Relaxed structures from a DFT study of S on C's site at the C core of the basal 90° Shockley partial in SiC (P63mc)

They can include metastable forms and reference structures, such as a clean host or a free molecule. Learned potentials proposed many of the starting structures, and made any amorphous part.

The defect in the dipole's cell (C447SSi448), relaxed in r2SCAN:
896
Lattice="19.5527 -20.1928 -1.5565 17.7566 20.1928 1.5522 0 0 12.3107" pbc="T T T"
Si 8.979 -2.377 -0.162
C 8.892 -5.495 -0.052
C 17.572 -17.965 -0.021
Si 19.364 -17.343 -0.019
C 19.45 -15.449 -0.018
Si 15.936 -14.797 -0.016
Si 21.239 -14.823 -0.019
C 15.969 -12.906 -0.014
C 21.281 -12.919 -0.017
Si 14.206 -12.278 -0.013
Si 19.511 -12.288 -0.016
Si 24.85 -12.309 -0.021
C 14.207 -10.405 -0.012
C 19.521 -10.396 -0.013
C 24.865 -10.398 -0.015
Si 12.432 -9.797 -0.014
Si 17.744 -9.767 -0.011
Si 23.084 -9.755 -0.014
Si 28.432 -9.761 -0.016
C 12.42 -7.926 -0.019
C 17.724 -7.874 -0.009
C 23.077 -7.844 -0.01
C 28.442 -7.832 -0.01
Si 8.883 -7.349 -0.029
Si 14.178 -7.289 -0.01
Si 19.493 -7.242 -0.009
Si 24.859 -7.198 -0.009
Si 30.234 -7.206 -0.018
C 14.142 -5.412 -0.007
C 19.442 -5.351 -0.006
C 24.831 -5.286 -0.004
C 30.259 -5.289 -0.023
Si 10.651 -4.892 -0.012
Si 5.404 -4.797 -0.026
Si 15.887 -4.753 -0.005
Si 21.206 -4.706 -0.008
Si 32.08 -4.69 -0.015
Si 26.619 -4.618 0.03
C 10.659 -3.058 -0.002
C 5.482 -2.926 -0.031
C 15.793 -2.862 0.001
C 21.092 -2.811 -0.01
C 32.159 -2.785 -0.021
Si 14.014 -2.262 0.002
Si 3.774 -2.223 -0.015
Si 19.275 -2.198 -0.003
Si 24.644 -2.115 0.012
Si 30.372 -2.108 -0.032
C 13.837 -0.374 0.014
C 3.925 -0.33 -0.023
C 19.066 -0.313 0
C 35.996 -0.304 -0.015
Si 12.064 0.217 0.042
Si 5.769 0.25 0.043
C 26.564 -2.684 0.09
Si 27.168 0.538 0.369
Si 9.524 0.294 1.024
C 8.082 -2.985 1.405
Si 25.079 0.536 1.404
C 8.964 2.094 1.414
C 20.223 -17.979 1.523
Si 22.033 -17.363 1.522
C 22.114 -15.464 1.521
C 16.802 -15.432 1.521
Si 18.581 -14.808 1.52
Si 23.914 -14.849 1.516
C 13.325 -12.884 1.526
C 18.621 -12.912 1.522
C 23.951 -12.937 1.519
Si 16.856 -12.283 1.524
Si 22.176 -12.294 1.522
C 11.55 -10.412 1.527
C 16.861 -10.399 1.526
C 22.191 -10.393 1.525
C 27.539 -10.409 1.523
Si 9.773 -9.808 1.525
Si 15.086 -9.78 1.528
Si 20.409 -9.762 1.526
Si 25.76 -9.754 1.524
C 9.768 -7.942 1.515
C 15.067 -7.897 1.529
C 20.393 -7.862 1.53
C 25.762 -7.832 1.529
Si 11.54 -7.342 1.524
Si 16.829 -7.259 1.531
Si 22.169 -7.225 1.529
Si 27.549 -7.188 1.534
C 11.529 -5.487 1.523
C 6.259 -5.444 1.514
C 16.779 -5.374 1.535
C 22.122 -5.33 1.532
C 27.557 -5.268 1.545
Si 8.024 -4.862 1.461
Si 13.258 -4.797 1.531
Si 18.533 -4.727 1.534
Si 23.895 -4.675 1.533
Si 29.384 -4.656 1.53
C 2.889 -2.862 1.531
C 13.194 -2.905 1.54
C 18.421 -2.834 1.537
C 23.779 -2.781 1.536
C 29.452 -2.76 1.53
Si 6.355 -2.256 1.494
Si 11.43 -2.326 1.521
Si 16.621 -2.219 1.545
Si 21.944 -2.174 1.534
Si 33.113 -2.174 1.522
C 6.436 -0.463 1.518
C 11.239 -0.425 1.536
C 1.323 -0.315 1.54
C 21.697 -0.292 1.532
C 33.352 -0.281 1.495
Si 3.135 0.297 1.54
Si 19.9 0.329 1.543
Si 35.152 0.336 1.516
Si 29.922 0.394 1.521
C 3.342 2.194 1.536
C 19.727 2.221 1.544
Si 5.17 2.797 1.525
Si 10.759 2.764 1.526
Si 16.155 2.82 1.55
Si 21.47 2.867 1.541
Si 31.854 2.893 1.539
C 5.241 4.702 1.53
C 10.686 4.659 1.534
C 16.067 4.711 1.545
C 21.396 4.751 1.546
C 31.918 4.779 1.539
Si 7.048 5.305 1.512
Si 12.469 5.315 1.542
Si 17.838 5.356 1.544
Si 28.424 5.458 1.546
C 7.075 7.228 1.529
C 12.443 7.225 1.542
C 17.798 7.251 1.543
C 23.118 7.285 1.548
C 28.424 7.322 1.542
Si 10.652 7.852 1.539
Si 16.012 7.87 1.544
Si 21.342 7.891 1.545
Si 26.65 7.916 1.548
C 10.657 9.77 1.542
C 16.007 9.764 1.543
C 21.329 9.769 1.542
C 26.644 9.777 1.54
Si 14.229 10.402 1.543
Si 19.558 10.399 1.542
Si 24.868 10.387 1.541
C 14.251 12.308 1.545
C 19.572 12.289 1.541
C 24.868 12.256 1.536
Si 16.04 12.931 1.544
Si 21.347 12.905 1.539
C 16.094 14.824 1.544
C 21.387 14.784 1.537
Si 17.89 15.452 1.543
C 17.999 17.348 1.546
Si 16.251 17.995 1.544
Si 27.66 -2.093 1.605
C 16.404 -0.333 1.562
Si 14.584 0.279 1.589
C 14.381 2.173 1.556
C 30.079 2.288 1.555
C 24.909 2.388 1.551
Si 26.66 2.992 1.601
C 26.663 4.847 1.573
Si 23.146 5.406 1.551
C 28.152 -0.24 1.735
S 8.856 -0.524 2.831
Si 8.886 -7.34 3.049
C 8.893 -5.471 3.031
Si 8.914 -2.613 2.99
Si 24.685 -2.119 3.044
C 24.412 -0.236 3.001
C 30.814 -0.25 3.011
Si 5.786 0.239 3.037
Si 22.557 0.361 3.05
Si 32.557 0.36 3.046
Si 7.921 2.709 2.99
C 7.955 4.634 3.032
C 17.567 -17.964 3.057
Si 19.359 -17.34 3.058
C 19.447 -15.446 3.059
Si 15.946 -14.783 3.061
Si 21.236 -14.821 3.057
C 15.976 -12.898 3.064
C 21.279 -12.918 3.06
Si 14.208 -12.28 3.066
Si 19.509 -12.287 3.062
Si 24.852 -12.31 3.056
C 14.209 -10.408 3.067
C 19.52 -10.395 3.065
C 24.867 -10.397 3.062
Si 12.435 -9.801 3.066
Si 17.743 -9.768 3.066
Si 23.084 -9.755 3.064
Si 28.432 -9.76 3.064
C 12.423 -7.934 3.064
C 17.723 -7.875 3.069
C 23.078 -7.844 3.067
C 28.442 -7.831 3.073
Si 14.178 -7.289 3.067
Si 19.492 -7.242 3.069
Si 24.86 -7.199 3.067
Si 30.234 -7.206 3.074
C 14.141 -5.411 3.071
C 19.439 -5.353 3.072
C 24.833 -5.289 3.069
C 30.261 -5.29 3.082
Si 10.67 -4.891 3.059
Si 5.418 -4.792 3.06
Si 15.882 -4.749 3.075
Si 21.203 -4.708 3.071
Si 32.086 -4.697 3.071
Si 26.622 -4.621 3.074
C 10.672 -3.026 3.071
C 5.515 -2.913 3.064
C 15.78 -2.856 3.082
C 21.085 -2.815 3.072
C 32.179 -2.803 3.073
C 26.572 -2.688 3.077
Si 13.991 -2.252 3.093
Si 3.794 -2.228 3.069
Si 19.27 -2.199 3.077
Si 30.41 -2.112 3.066
C 13.705 -0.372 3.145
C 3.96 -0.337 3.103
C 19.052 -0.315 3.075
C 35.989 -0.302 3.067
Si 0.491 0.322 3.081
Si 17.254 0.31 3.09
C 6.066 2.141 3.052
C 11.649 2.111 3.101
C 17.072 2.203 3.085
C 22.355 2.248 3.082
C 32.705 2.255 3.071
C 27.523 2.377 3.146
Si 13.45 2.775 3.097
Si 18.826 2.844 3.081
Si 24.07 2.931 3.101
Si 34.48 2.87 3.069
Si 29.273 2.998 3.09
C 13.374 4.676 3.084
C 18.741 4.731 3.082
C 24.03 4.803 3.101
C 29.297 4.851 3.08
Si 9.756 5.278 3.071
Si 15.156 5.333 3.084
Si 20.5 5.376 3.083
Si 25.781 5.446 3.106
Si 31.068 5.435 3.078
C 9.757 7.206 3.078
C 15.121 7.237 3.083
C 20.463 7.264 3.082
C 25.769 7.313 3.091
Si 7.976 7.863 3.07
Si 13.333 7.86 3.083
Si 18.683 7.88 3.082
Si 23.993 7.907 3.086
Si 29.309 7.917 3.082
C 13.331 9.766 3.083
C 18.672 9.767 3.081
C 23.984 9.774 3.08
Si 11.553 10.419 3.081
Si 16.899 10.401 3.081
Si 22.212 10.396 3.08
C 11.568 12.342 3.084
C 16.919 12.299 3.082
C 22.22 12.277 3.078
Si 18.701 12.923 3.081
Si 23.992 12.879 3.073
Si 13.366 12.951 3.082
C 18.754 14.812 3.081
C 13.41 14.851 3.082
Si 20.541 15.439 3.078
Si 15.22 15.467 3.082
C 15.323 17.365 3.082
Si 18.908 17.983 3.085
Si 11.809 0.205 3.188
Si 27.872 0.565 3.44
Si 29.965 0.54 4.468
C 20.22 -17.975 4.595
Si 22.027 -17.354 4.596
C 22.112 -15.459 4.595
C 16.799 -15.434 4.599
Si 18.579 -14.808 4.599
Si 23.912 -14.844 4.59
C 13.322 -12.891 4.605
C 18.621 -12.912 4.601
C 23.95 -12.933 4.594
Si 16.855 -12.282 4.604
Si 22.175 -12.292 4.598
C 11.551 -10.413 4.606
C 16.86 -10.398 4.606
C 22.19 -10.392 4.602
C 27.538 -10.408 4.6
Si 9.774 -9.811 4.601
Si 15.086 -9.778 4.606
Si 20.409 -9.76 4.604
Si 25.759 -9.751 4.602
C 9.769 -7.947 4.589
C 15.066 -7.894 4.608
C 20.395 -7.859 4.607
C 25.761 -7.829 4.607
Si 11.539 -7.342 4.602
Si 16.828 -7.258 4.609
Si 22.172 -7.222 4.606
Si 27.544 -7.178 4.612
C 6.259 -5.46 4.596
C 11.527 -5.484 4.605
C 16.778 -5.373 4.613
C 22.128 -5.325 4.608
C 27.534 -5.244 4.624
Si 8.025 -4.895 4.588
Si 13.262 -4.806 4.615
Si 18.532 -4.727 4.612
Si 23.906 -4.668 4.606
Si 29.338 -4.605 4.607
C 8.075 -3.031 4.556
C 2.891 -2.859 4.609
C 13.201 -2.923 4.629
C 18.418 -2.834 4.615
C 23.812 -2.765 4.598
C 29.334 -2.632 4.602
Si 6.391 -2.285 4.599
Si 16.62 -2.219 4.622
Si 21.955 -2.172 4.603
Si 33.123 -2.175 4.603
C 1.345 -0.314 4.629
C 16.412 -0.333 4.628
C 21.697 -0.292 4.58
C 33.351 -0.283 4.601
Si 3.167 0.302 4.644
Si 8.321 0.326 4.648
Si 14.6 0.283 4.646
Si 19.897 0.328 4.603
Si 35.149 0.337 4.608
Si 25.119 0.387 4.599
C 8.784 2.131 4.568
C 3.36 2.194 4.623
C 14.398 2.177 4.63
C 19.721 2.221 4.618
C 24.957 2.286 4.632
C 30.136 2.39 4.618
Si 10.691 2.693 4.625
Si 5.195 2.782 4.613
Si 16.163 2.823 4.624
Si 21.463 2.867 4.618
Si 31.887 2.936 4.612
C 10.655 4.622 4.62
C 5.251 4.69 4.611
C 16.072 4.713 4.622
C 21.393 4.753 4.621
C 26.661 4.834 4.648
C 31.937 4.808 4.615
Si 7.057 5.297 4.591
Si 12.453 5.297 4.621
Si 17.841 5.357 4.621
Si 23.14 5.419 4.627
Si 28.424 5.447 4.63
C 7.078 7.223 4.605
C 12.435 7.215 4.62
C 17.799 7.252 4.621
C 23.114 7.293 4.624
C 28.425 7.315 4.623
Si 10.652 7.856 4.616
Si 16.014 7.871 4.62
Si 21.339 7.894 4.621
Si 26.651 7.915 4.627
C 10.657 9.773 4.619
C 16.007 9.766 4.62
C 21.328 9.771 4.619
C 26.644 9.775 4.618
Si 14.23 10.405 4.62
Si 19.558 10.401 4.619
Si 24.869 10.388 4.617
C 14.251 12.311 4.621
C 19.574 12.292 4.619
C 24.87 12.26 4.612
Si 16.041 12.932 4.62
Si 21.35 12.908 4.617
C 16.094 14.825 4.62
C 21.396 14.791 4.616
Si 17.891 15.454 4.62
C 17.999 17.351 4.623
Si 16.249 17.995 4.622
Si 11.436 -2.383 4.657
Si 27.38 -2.064 4.672
C 6.588 -0.376 4.674
Si 26.667 2.974 4.674
C 26.893 -0.233 4.798
C 11.033 -0.552 4.887
C 9.505 -0.561 5.671
Si 8.986 -2.395 6.033
C 17.568 -17.964 6.131
Si 19.358 -17.339 6.132
C 19.448 -15.445 6.136
Si 15.936 -14.796 6.139
Si 21.235 -14.818 6.134
C 15.969 -12.906 6.141
C 21.28 -12.916 6.137
Si 14.206 -12.278 6.143
Si 19.509 -12.286 6.139
Si 24.847 -12.303 6.134
C 14.207 -10.406 6.144
C 19.52 -10.394 6.142
C 24.864 -10.393 6.139
Si 12.432 -9.798 6.146
Si 17.743 -9.766 6.144
Si 23.083 -9.753 6.141
Si 28.432 -9.76 6.14
C 12.419 -7.927 6.147
C 17.724 -7.874 6.147
C 23.077 -7.843 6.145
C 28.442 -7.831 6.146
Si 8.887 -7.364 6.13
Si 14.177 -7.289 6.149
Si 19.493 -7.241 6.146
Si 24.859 -7.197 6.146
Si 30.234 -7.206 6.137
C 8.899 -5.517 6.113
C 19.441 -5.351 6.149
C 30.259 -5.289 6.132
Si 5.41 -4.806 6.132
Si 21.206 -4.706 6.147
Si 32.079 -4.69 6.14
C 5.497 -2.917 6.128
C 21.092 -2.81 6.145
C 32.158 -2.785 6.133
Si 30.371 -2.108 6.122
C 24.235 -0.261 6.103
C 35.997 -0.303 6.139
C 30.634 -0.217 6.075
Si 22.493 0.352 6.129
Si 32.487 0.371 6.117
C 32.691 2.256 6.149
Si 7.935 2.767 6.141
Si 34.474 2.868 6.149
C 7.951 4.669 6.143
Si 7.975 7.866 6.149
C 14.14 -5.411 6.156
C 24.831 -5.285 6.151
Si 10.654 -4.902 6.152
Si 15.884 -4.751 6.155
Si 26.619 -4.618 6.185
C 10.665 -3.07 6.172
C 15.787 -2.859 6.163
C 26.564 -2.684 6.245
Si 14.005 -2.256 6.172
Si 3.787 -2.235 6.153
Si 19.273 -2.198 6.152
Si 24.645 -2.115 6.167
C 13.798 -0.369 6.194
C 4.034 -0.341 6.21
C 19.063 -0.312 6.154
Si 0.484 0.325 6.152
Si 17.25 0.311 6.168
C 11.692 2.117 6.16
C 6.087 2.151 6.181
C 17.07 2.203 6.165
C 22.346 2.247 6.152
C 27.512 2.355 6.225
Si 13.47 2.793 6.162
Si 18.827 2.842 6.16
Si 24.065 2.935 6.154
Si 29.265 2.947 6.173
C 13.383 4.687 6.16
C 18.741 4.73 6.16
C 24.027 4.804 6.159
C 29.291 4.82 6.167
Si 9.759 5.291 6.154
Si 15.161 5.339 6.159
Si 20.501 5.375 6.161
Si 25.781 5.444 6.18
Si 31.061 5.424 6.157
C 9.758 7.214 6.155
C 15.124 7.24 6.159
C 20.463 7.264 6.16
C 25.769 7.311 6.167
Si 13.334 7.86 6.157
Si 18.683 7.881 6.16
Si 23.993 7.905 6.163
Si 29.31 7.917 6.16
C 13.333 9.765 6.158
C 18.673 9.767 6.158
C 23.984 9.773 6.157
Si 11.555 10.415 6.159
Si 16.899 10.401 6.159
Si 22.211 10.394 6.157
C 11.574 12.331 6.162
C 16.919 12.299 6.159
C 22.218 12.273 6.155
Si 13.369 12.948 6.162
Si 18.701 12.923 6.158
Si 23.991 12.867 6.153
C 13.416 14.847 6.164
C 18.755 14.812 6.158
Si 20.541 15.438 6.156
Si 15.223 15.466 6.16
C 15.329 17.364 6.161
Si 18.911 17.984 6.164
Si 5.893 0.25 6.265
Si 12.005 0.222 6.256
Si 27.168 0.538 6.524
C 8.07 -3.036 7.549
Si 9.438 0.207 7.45
Si 8.03 -4.884 7.629
C 33.346 -0.281 7.647
Si 25.079 0.536 7.559
C 8.969 2.104 7.6
C 20.213 -17.976 7.671
Si 22.019 -17.353 7.673
C 22.108 -15.457 7.672
C 16.802 -15.433 7.677
Si 18.58 -14.808 7.675
Si 23.907 -14.84 7.669
C 13.325 -12.885 7.682
C 18.622 -12.911 7.678
C 23.948 -12.93 7.673
Si 16.856 -12.283 7.679
Si 22.174 -12.291 7.676
C 11.55 -10.415 7.685
C 16.861 -10.399 7.682
C 22.19 -10.391 7.68
C 27.539 -10.406 7.679
Si 9.774 -9.811 7.684
Si 15.087 -9.78 7.684
Si 20.408 -9.761 7.682
Si 25.759 -9.752 7.679
C 9.769 -7.947 7.676
C 15.069 -7.897 7.685
C 20.393 -7.861 7.685
C 25.762 -7.83 7.684
Si 11.535 -7.333 7.689
Si 16.829 -7.259 7.687
Si 22.169 -7.225 7.684
Si 27.549 -7.187 7.689
C 6.256 -5.455 7.671
C 11.518 -5.471 7.698
C 16.781 -5.373 7.691
C 22.122 -5.33 7.687
C 27.557 -5.268 7.701
Si 13.251 -4.793 7.694
Si 18.534 -4.727 7.689
Si 23.895 -4.675 7.688
Si 29.384 -4.656 7.686
C 2.883 -2.869 7.683
C 13.181 -2.901 7.71
C 18.423 -2.834 7.692
C 23.779 -2.781 7.69
C 29.452 -2.759 7.685
Si 6.369 -2.355 7.68
Si 11.412 -2.316 7.706
Si 16.623 -2.218 7.701
Si 21.944 -2.174 7.688
Si 33.111 -2.174 7.675
C 1.324 -0.315 7.689
C 16.406 -0.332 7.717
C 21.698 -0.292 7.685
Si 3.128 0.307 7.702
Si 14.589 0.285 7.744
Si 19.901 0.329 7.696
Si 35.144 0.337 7.666
Si 29.921 0.394 7.676
C 3.337 2.201 7.691
C 14.388 2.178 7.712
C 19.727 2.222 7.698
C 30.079 2.288 7.71
C 24.909 2.388 7.706
Si 5.164 2.806 7.693
Si 10.756 2.763 7.688
Si 16.159 2.823 7.705
Si 21.47 2.867 7.695
Si 31.853 2.893 7.694
C 5.239 4.707 7.686
C 10.688 4.664 7.694
C 16.069 4.713 7.7
C 21.396 4.751 7.7
C 26.663 4.847 7.728
C 31.918 4.779 7.695
Si 7.044 5.324 7.675
Si 12.471 5.318 7.699
Si 17.84 5.357 7.699
Si 23.147 5.406 7.706
Si 28.424 5.457 7.702
C 7.072 7.24 7.686
C 12.443 7.228 7.698
C 17.799 7.252 7.698
C 23.118 7.285 7.702
C 28.425 7.321 7.698
Si 10.654 7.856 7.696
Si 16.013 7.871 7.698
Si 21.342 7.89 7.699
Si 26.65 7.915 7.704
C 10.657 9.773 7.698
C 16.007 9.765 7.698
C 21.329 9.767 7.697
C 26.644 9.776 7.696
Si 14.229 10.403 7.698
Si 19.558 10.399 7.697
Si 24.867 10.383 7.696
C 14.251 12.308 7.7
C 19.573 12.289 7.696
C 24.867 12.251 7.691
Si 16.04 12.93 7.698
Si 21.348 12.903 7.695
C 16.094 14.824 7.699
C 21.391 14.785 7.693
Si 17.89 15.452 7.697
C 17.999 17.347 7.699
Si 16.25 17.995 7.698
Si 27.66 -2.093 7.761
C 11.191 -0.423 7.793
Si 26.66 2.992 7.756
C 6.739 -0.519 7.892
C 28.152 -0.239 7.891
C 8.265 -0.529 8.651
Si 8.805 -2.358 9.088
Si 7.926 2.727 9.141
C 17.566 -17.965 9.213
Si 19.357 -17.341 9.213
C 19.446 -15.447 9.215
Si 15.947 -14.783 9.217
Si 21.235 -14.82 9.214
C 15.976 -12.898 9.219
C 21.279 -12.917 9.216
Si 14.208 -12.28 9.222
Si 19.509 -12.287 9.218
Si 24.85 -12.308 9.212
C 14.208 -10.407 9.223
C 19.52 -10.395 9.221
C 24.866 -10.396 9.218
Si 12.434 -9.799 9.222
Si 17.743 -9.768 9.222
Si 23.084 -9.755 9.219
Si 28.432 -9.759 9.22
C 12.423 -7.931 9.221
C 17.724 -7.876 9.224
C 23.077 -7.844 9.223
C 28.441 -7.831 9.229
Si 8.884 -7.341 9.209
Si 14.179 -7.289 9.223
Si 19.493 -7.242 9.224
Si 24.859 -7.199 9.223
Si 30.234 -7.206 9.23
C 8.881 -5.48 9.19
C 14.143 -5.411 9.226
C 19.441 -5.353 9.227
C 24.833 -5.289 9.224
C 30.261 -5.29 9.237
Si 5.406 -4.814 9.219
Si 10.622 -4.837 9.215
Si 15.884 -4.75 9.23
Si 21.205 -4.708 9.226
Si 32.086 -4.698 9.226
Si 26.623 -4.621 9.23
C 5.489 -2.937 9.22
C 10.576 -2.943 9.226
C 15.784 -2.856 9.238
C 21.088 -2.816 9.226
C 32.178 -2.803 9.229
C 26.572 -2.688 9.233
Si 13.997 -2.25 9.249
Si 3.774 -2.244 9.223
Si 19.274 -2.199 9.231
Si 24.685 -2.119 9.199
Si 30.409 -2.112 9.222
C 3.945 -0.345 9.235
C 19.059 -0.315 9.228
C 35.974 -0.302 9.213
C 24.412 -0.236 9.156
C 30.813 -0.25 9.166
Si 0.468 0.324 9.223
Si 17.264 0.312 9.241
Si 22.557 0.361 9.205
Si 32.556 0.36 9.201
C 6.051 2.139 9.209
C 17.076 2.205 9.24
C 22.354 2.248 9.237
C 32.704 2.254 9.226
Si 18.829 2.846 9.236
Si 34.479 2.87 9.224
Si 29.274 2.998 9.246
C 7.946 4.649 9.188
C 13.379 4.682 9.24
C 18.742 4.732 9.237
C 29.298 4.85 9.236
Si 9.753 5.282 9.226
Si 15.159 5.337 9.24
Si 20.502 5.376 9.238
Si 31.068 5.434 9.234
C 9.755 7.21 9.233
C 15.122 7.24 9.238
C 20.463 7.265 9.238
C 25.769 7.312 9.247
Si 7.975 7.868 9.228
Si 13.333 7.861 9.239
Si 18.684 7.881 9.237
Si 23.993 7.905 9.241
Si 29.31 7.915 9.238
C 13.331 9.767 9.238
C 18.672 9.767 9.236
C 23.983 9.771 9.236
Si 11.552 10.419 9.237
Si 16.899 10.4 9.237
Si 22.211 10.393 9.235
C 11.568 12.343 9.239
C 16.918 12.298 9.237
C 22.217 12.272 9.233
Si 18.699 12.92 9.236
Si 23.99 12.869 9.229
Si 13.366 12.951 9.237
C 18.752 14.808 9.235
C 13.409 14.85 9.237
Si 20.537 15.43 9.233
Si 15.219 15.467 9.236
C 15.32 17.364 9.234
Si 18.903 17.981 9.237
C 13.73 -0.366 9.304
Si 5.739 0.243 9.271
C 11.67 2.121 9.255
C 27.523 2.377 9.302
Si 13.46 2.785 9.252
Si 24.07 2.931 9.256
C 24.03 4.803 9.256
Si 25.782 5.446 9.262
Si 11.86 0.222 9.363
Si 27.872 0.564 9.596
Si 8.291 0.215 10.452
Si 29.965 0.54 10.625
Si 23.911 -14.845 10.746
C 23.95 -12.934 10.75
C 9.768 -7.943 10.747
Si 11.533 -7.327 10.75
C 11.515 -5.462 10.746
Si 8.018 -4.86 10.722
C 8.052 -2.994 10.678
C 21.698 -0.292 10.736
C 8.777 2.08 10.669
Si 7.051 5.298 10.746
C 20.219 -17.978 10.75
Si 22.027 -17.359 10.751
C 22.112 -15.461 10.75
C 16.801 -15.435 10.756
Si 18.58 -14.81 10.756
C 13.321 -12.891 10.761
C 18.621 -12.913 10.757
Si 16.856 -12.283 10.759
Si 22.175 -12.293 10.754
C 11.55 -10.413 10.76
C 16.861 -10.399 10.761
C 22.191 -10.392 10.758
C 27.538 -10.41 10.755
Si 9.774 -9.809 10.757
Si 15.087 -9.778 10.761
Si 20.41 -9.761 10.759
Si 25.76 -9.753 10.757
C 15.069 -7.895 10.762
C 20.395 -7.86 10.763
C 25.761 -7.829 10.762
Si 16.83 -7.259 10.763
Si 22.172 -7.222 10.762
Si 27.544 -7.178 10.768
C 6.257 -5.459 10.751
C 16.781 -5.374 10.766
C 22.129 -5.325 10.764
C 27.534 -5.244 10.78
Si 13.258 -4.804 10.764
Si 18.535 -4.728 10.767
Si 23.906 -4.668 10.762
Si 29.338 -4.605 10.762
C 2.876 -2.867 10.759
C 13.195 -2.924 10.774
C 18.424 -2.835 10.769
C 23.813 -2.765 10.754
C 29.335 -2.632 10.758
Si 11.429 -2.374 10.787
Si 6.358 -2.288 10.762
Si 16.629 -2.219 10.774
Si 21.956 -2.172 10.759
Si 33.123 -2.175 10.759
Si 27.38 -2.065 10.827
C 6.543 -0.394 10.808
C 1.304 -0.314 10.758
C 16.433 -0.332 10.779
C 33.35 -0.283 10.756
Si 3.104 0.306 10.77
Si 14.635 0.287 10.792
Si 19.899 0.328 10.759
Si 35.147 0.336 10.763
Si 25.119 0.387 10.755
C 3.338 2.199 10.761
C 14.407 2.18 10.783
C 19.722 2.221 10.774
C 24.956 2.286 10.788
C 30.137 2.39 10.774
Si 10.678 2.684 10.759
Si 5.173 2.797 10.763
Si 16.169 2.827 10.78
Si 21.464 2.867 10.774
Si 31.888 2.935 10.768
Si 26.667 2.973 10.83
C 10.65 4.617 10.77
C 5.241 4.701 10.758
C 16.074 4.715 10.777
C 21.393 4.753 10.777
C 26.661 4.834 10.804
C 31.938 4.808 10.771
Si 12.45 5.295 10.775
Si 17.843 5.359 10.776
Si 23.14 5.418 10.783
Si 28.424 5.446 10.785
C 7.076 7.225 10.762
C 12.434 7.214 10.775
C 17.8 7.253 10.776
C 23.114 7.293 10.78
C 28.425 7.314 10.779
Si 10.65 7.854 10.772
Si 16.014 7.871 10.776
Si 21.339 7.893 10.777
Si 26.651 7.914 10.783
C 10.657 9.772 10.775
C 16.007 9.766 10.775
C 21.327 9.769 10.775
C 26.644 9.774 10.775
Si 14.229 10.405 10.776
Si 19.557 10.399 10.775
Si 24.869 10.386 10.773
C 14.25 12.311 10.776
C 19.571 12.288 10.775
C 24.868 12.256 10.768
Si 16.039 12.931 10.775
Si 21.346 12.901 10.773
C 16.092 14.824 10.775
C 21.387 14.78 10.771
Si 17.888 15.452 10.774
C 17.993 17.348 10.773
Si 16.243 17.995 10.773
C 11.058 -0.54 10.978
C 26.893 -0.233 10.953
C 9.51 -0.549 11.616
C 30.636 -0.217 12.231
Si 7.908 2.715 12.243
C 24.235 -0.261 12.259
Si 0.483 0.321 12.307
Si 17.255 0.31 12.325
Si 22.492 0.351 12.286
Si 32.49 0.37 12.275
C 11.691 2.112 12.301
C 6.051 2.155 12.303
C 17.071 2.203 12.322
C 22.346 2.247 12.308
C 32.693 2.256 12.306
Si 13.471 2.793 12.312
Si 18.828 2.842 12.317
Si 24.065 2.935 12.31
Si 29.265 2.946 12.328
Si 34.476 2.866 12.306
C 7.947 4.641 12.285
C 13.381 4.686 12.314
C 18.742 4.73 12.316
C 24.027 4.804 12.314
C 29.291 4.819 12.322
Si 9.75 5.279 12.303
Si 15.161 5.338 12.314
Si 20.501 5.375 12.317
Si 25.781 5.443 12.336
Si 31.061 5.423 12.312
C 9.755 7.207 12.309
C 15.123 7.239 12.314
C 20.463 7.264 12.316
C 25.768 7.311 12.323
Si 7.974 7.863 12.304
Si 13.333 7.859 12.312
Si 18.683 7.88 12.316
Si 23.993 7.905 12.319
Si 29.309 7.917 12.314
C 13.333 9.764 12.313
C 18.672 9.766 12.315
C 23.984 9.772 12.314
Si 11.555 10.414 12.314
Si 16.898 10.4 12.315
Si 22.211 10.394 12.313
C 11.574 12.331 12.317
C 16.917 12.298 12.315
C 22.218 12.273 12.311
Si 13.368 12.948 12.317
Si 18.698 12.921 12.313
Si 23.991 12.87 12.308
C 13.415 14.847 12.319
C 18.749 14.809 12.313
Si 20.534 15.433 12.311
Si 15.223 15.466 12.316
C 15.329 17.364 12.317
Si 18.898 17.982 12.313
C 27.512 2.355 12.381
